Relaxed point defects in Al2InSb3 (Cmc21)

Each is one defect in a periodic cell, named by the atoms that it adds and removes. Nearby atoms may have rearranged, and its site needn't be the most stable one. Unless it was free, the lattice is the bulk crystal's, which may come from another functional.

One interstitial H atom (Al16HIn8Sb24, charge +1), loosely relaxed in r2SCAN+rVV10:
49
Lattice="0 -7.6551 7.2866 0 -7.6551 -7.2866 13.2573 0 0" pbc="T T T"
Sb 4.331 -8.867 -4.593
Sb 8.925 -8.865 -4.591
Sb 2.324 -5.036 -4.607
Sb 10.93 -5.038 -4.609
Sb -0.001 -9.049 -4.436
Sb 6.628 -5.205 -4.443
Al 2.246 -10.215 -3.652
Al 11.008 -10.215 -3.653
In 0 -6.347 -3.716
In 6.629 -10.176 -3.617
Al 4.397 -6.394 -3.636
Al 8.857 -6.394 -3.633
Sb 2.399 -10.271 -0.981
Sb 10.867 -10.268 -0.983
Sb 4.321 -6.405 -0.964
Sb 8.938 -6.406 -0.961
Sb 4.359 -14.061 -0.95
Sb 8.899 -14.063 -0.949
Sb 0.003 -5.868 -0.9
Sb 2.33 -2.526 -0.94
Sb 10.928 -2.522 -0.942
Sb -0.001 -13.877 -0.811
Sb 6.631 -10.031 -0.802
Sb 6.63 -2.429 -0.802
H 13.256 -7.473 -0.161
Al 2.268 -12.744 0.004
In 6.631 -12.712 0.034
Al 10.987 -12.743 0.003
Al 4.409 -8.854 0.047
Al 8.853 -8.854 0.047
In 6.63 -5.114 0.024
Al 10.922 -4.973 0.048
In 0.002 -1.254 0.024
Al 4.427 -1.211 0.025
Al 8.829 -1.21 0.027
Al 2.336 -4.974 0.052
In 0.005 -9.467 0.172
Sb 4.326 -8.865 2.707
Sb 8.931 -8.863 2.708
Sb 2.323 -5.043 2.709
Sb 10.932 -5.044 2.705
Sb 6.628 -5.206 2.837
Sb 0 -9.053 2.93
Al 2.266 -10.231 3.678
In 6.63 -10.177 3.672
Al 10.989 -10.231 3.676
Al 4.408 -6.394 3.67
Al 8.846 -6.394 3.67
In -0.001 -6.317 3.65

One interstitial H atom (Al16HIn8Sb24, charge -1), loosely relaxed in r2SCAN+rVV10:
49
Lattice="0 -7.6551 7.2866 0 -7.6551 -7.2866 13.2573 0 0" pbc="T T T"
Sb 4.336 -8.882 -4.613
Sb 8.949 -8.852 -4.623
Sb 2.323 -5.053 -4.635
Sb 0.057 -9.047 -4.519
Sb 6.659 -5.243 -4.474
Sb 10.968 -5.07 -4.512
Al 11.062 -10.223 -3.762
In 6.655 -10.197 -3.671
Al 2.26 -10.237 -3.632
In 0.048 -6.379 -3.628
Al 4.407 -6.395 -3.646
Al 8.876 -6.414 -3.526
Sb 11.184 -10.136 -1.122
Sb 4.189 -14.133 -0.978
Sb 8.845 -14.065 -0.99
Sb 2.362 -10.284 -0.953
Sb 4.305 -6.406 -0.966
Sb 2.299 -2.591 -0.977
Sb 6.601 -10.143 -0.856
Sb 8.912 -6.714 -0.864
Sb 10.966 -2.627 -0.9
Sb -0.001 -6.211 -0.812
Sb 6.645 -2.455 -0.807
Sb 12.954 -13.774 -0.705
In 0.017 -1.185 -0.051
Al 2.084 -12.782 -0.028
In 6.494 -12.828 -0.027
In 0.134 -8.875 0.049
Al 4.422 -8.892 -0.009
In 6.699 -5.18 -0.035
Al 10.924 -5.159 -0.028
Al 2.223 -5.045 0.02
Al 4.391 -1.28 -0.005
Al 8.876 -1.23 -0.008
Al 10.493 -12.328 0.184
Al 8.965 -9.492 0.153
H 9.141 -11.258 0.698
Sb 10.965 -5.072 2.649
Sb 4.343 -8.895 2.668
Sb 8.969 -8.884 2.743
Sb 2.29 -5.063 2.699
Sb 6.61 -5.233 2.797
Sb 13.255 -9.028 2.868
Al 2.242 -10.235 3.63
Al 4.379 -6.419 3.64
Al 8.861 -6.376 3.628
In 6.653 -10.209 3.657
Al 11.026 -10.25 3.727
In 13.244 -6.34 3.78

One interstitial H atom (Al16HIn8Sb24, atomic moments summing to 0.4 μB), loosely relaxed in r2SCAN+rVV10:
49
Lattice="0 -7.6551 7.2866 0 -7.6551 -7.2866 13.2573 0 0" pbc="T T T"
Sb 4.327 -8.879 -4.58
Sb 8.928 -8.876 -4.584
Sb 2.338 -5.036 -4.618
Sb 10.91 -5.037 -4.62
Sb 0 -9.023 -4.385
Sb 6.628 -5.213 -4.434
In 13.254 -6.291 -3.705
Al 2.242 -10.234 -3.621
In 6.63 -10.176 -3.597
Al 11.012 -10.227 -3.621
Al 4.392 -6.403 -3.626
Al 8.859 -6.406 -3.622
Sb 2.382 -10.311 -0.962
Sb 10.877 -10.297 -0.961
Sb 4.299 -6.417 -0.953
Sb 13.254 -5.69 -0.97
Sb 4.372 -14.064 -0.95
Sb 8.894 -14.061 -0.947
Sb 8.951 -6.42 -0.948
Sb 2.359 -2.505 -0.917
Sb 10.902 -2.511 -0.914
Sb -0.001 -13.898 -0.804
Sb 6.629 -10.016 -0.782
Sb 6.626 -2.456 -0.796
H 0.028 -7.512 -0.41
Al 2.274 -12.761 0.001
In 6.634 -12.7 0.036
Al 10.988 -12.749 -0.001
Al 4.376 -8.878 0.043
In 6.626 -5.143 0.026
Al 2.319 -4.96 0.046
Al 10.935 -4.968 0.048
Al 4.448 -1.204 0.037
Al 8.809 -1.202 0.032
In 0.007 -9.248 0.083
Al 8.877 -8.877 0.054
In 0.002 -1.274 0.061
Sb 4.312 -8.87 2.709
Sb 8.943 -8.868 2.723
Sb 2.304 -5.055 2.707
Sb 10.955 -5.051 2.708
Sb 6.628 -5.21 2.844
Sb -0.001 -9.109 2.896
In 0 -6.392 3.648
Al 2.251 -10.243 3.702
In 6.625 -10.173 3.674
Al 11.003 -10.246 3.705
Al 4.399 -6.394 3.669
Al 8.857 -6.391 3.669
